Relaxed structures from a DFT study of the ligand transfer O* + NbF5 → O-NbF4* + F*, which hands F to a top Cu atom (originally bonded to 3 O) on bare CuO(111)

They can include metastable forms and reference structures, such as a clean host or a free molecule. Learned potentials proposed many of the starting structures, and made any amorphous part.

A slab (Cu64F5NbO64), relaxed in r2SCAN+rVV10 with the first 32 atoms held:
134
Lattice="11.4928 0 0 -4.6043 12.0532 0 0 0 25" pbc="T T F"
O -0.957 4.084 6
O 1.908 4.104 6.036
O 4.789 4.084 6
O 7.654 4.104 6.036
O -3.258 10.11 6.002
O -0.391 10.13 6.024
O 2.489 10.11 6.002
O 5.355 10.13 6.024
Cu 0.477 5.282 6.406
Cu 3.379 5.284 6.414
Cu 6.224 5.282 6.406
Cu 9.125 5.284 6.414
Cu -1.823 11.306 6.404
Cu 1.077 11.31 6.412
Cu 3.924 11.306 6.404
Cu 6.823 11.31 6.412
Cu 1.653 2.388 6.543
Cu 4.533 2.367 6.522
Cu 7.399 2.388 6.542
Cu 10.28 2.367 6.522
Cu -0.644 8.418 6.543
Cu 2.236 8.392 6.523
Cu 5.103 8.418 6.543
Cu 7.982 8.392 6.523
O 1.373 0.529 6.86
O 4.236 0.52 6.859
O 7.12 0.529 6.86
O 9.982 0.52 6.859
O 1.934 6.548 6.859
O 7.68 6.548 6.859
O -0.93 6.558 6.861
O 4.816 6.558 6.861
O 4.595 2.575 8.441
O 10.345 2.581 8.441
O 2.274 8.614 8.44
O 8.018 8.61 8.442
O 7.447 2.549 8.469
O 1.7 2.56 8.464
O -0.622 8.59 8.466
O 5.121 8.589 8.465
Cu 1.41 0.711 8.82
Cu 4.28 0.734 8.816
Cu 7.154 0.7 8.836
Cu 10.028 0.745 8.816
Cu 4.849 6.742 8.826
Cu -0.893 6.754 8.831
Cu 1.973 6.784 8.82
Cu 7.725 6.779 8.816
Cu 0.289 3.79 8.885
Cu 3.136 3.766 8.869
Cu 6.032 3.778 8.889
Cu 8.882 3.764 8.864
Cu -2.038 9.805 8.9
Cu 0.814 9.786 8.894
Cu 3.708 9.809 8.908
Cu 6.555 9.792 8.874
O -1.172 4.953 9.349
O 7.466 4.968 9.342
O 4.575 4.94 9.363
O 1.723 4.973 9.353
O -3.497 10.962 9.369
O -0.607 10.975 9.382
O 2.25 10.957 9.398
O 5.143 10.993 9.367
O 1.474 1.03 10.731
O 4.32 0.997 10.743
O 4.906 7.059 10.747
O 7.218 1.014 10.756
O 10.076 1.001 10.757
O 7.764 7.04 10.767
O -0.83 7.081 10.765
O 1.999 7.051 10.762
Cu 0.017 2.189 11.207
Cu 2.914 2.207 11.232
Cu 5.757 2.173 11.219
Cu 8.658 2.198 11.234
Cu 1.766 5.232 11.29
Cu 7.489 5.215 11.267
Cu -1.08 5.254 11.256
Cu 4.641 5.258 11.284
Cu -2.301 8.226 11.275
Cu 3.444 8.213 11.251
Cu 6.34 8.234 11.256
Cu 0.602 8.256 11.322
Cu -0.574 11.236 11.311
Cu 5.196 11.25 11.309
Cu -3.435 11.284 11.276
Cu 2.328 11.269 11.325
O 10.094 3.413 11.638
O 1.455 3.393 11.669
O 4.353 3.41 11.661
O 7.197 3.379 11.664
O 4.885 9.415 11.694
O 7.756 9.433 11.744
O 2.07 9.431 11.764
O -0.891 9.402 11.856
O -0.99 5.426 13.215
O 1.858 5.441 13.245
O 7.547 5.451 13.214
O -3.366 11.55 13.195
O -0.478 11.6 13.186
O 4.71 5.455 13.253
O 2.371 11.509 13.262
O 5.26 11.483 13.266
Cu -1.313 3.57 13.568
Cu 1.53 3.614 13.589
Cu 4.413 3.601 13.584
Cu 7.266 3.606 13.583
Cu -2.433 6.593 13.567
Cu 4.97 9.642 13.607
Cu -3.548 9.709 13.623
Cu -0.177 0.716 13.704
Cu 2.67 0.75 13.694
Cu 5.571 0.731 13.735
Cu 8.414 0.697 13.707
Cu 3.31 6.728 13.7
Cu 1.992 9.658 13.713
Cu -0.577 9.754 13.736
Cu 0.415 6.677 13.763
Cu 6.156 6.698 13.753
O 1.245 1.918 14.136
O 4.144 1.913 14.135
O 7.016 1.912 14.125
O 9.883 1.875 14.085
O 1.852 7.834 14.076
O 4.772 7.912 14.122
O 7.766 7.865 14.275
O -1.109 7.901 14.389
F 0.679 10.108 15.129
F -2.713 9.973 15.424
Nb -2.412 8.034 15.91
F -2.282 6.169 16.141
F 7.557 8.106 16.987
F -1.19 8.624 17.16
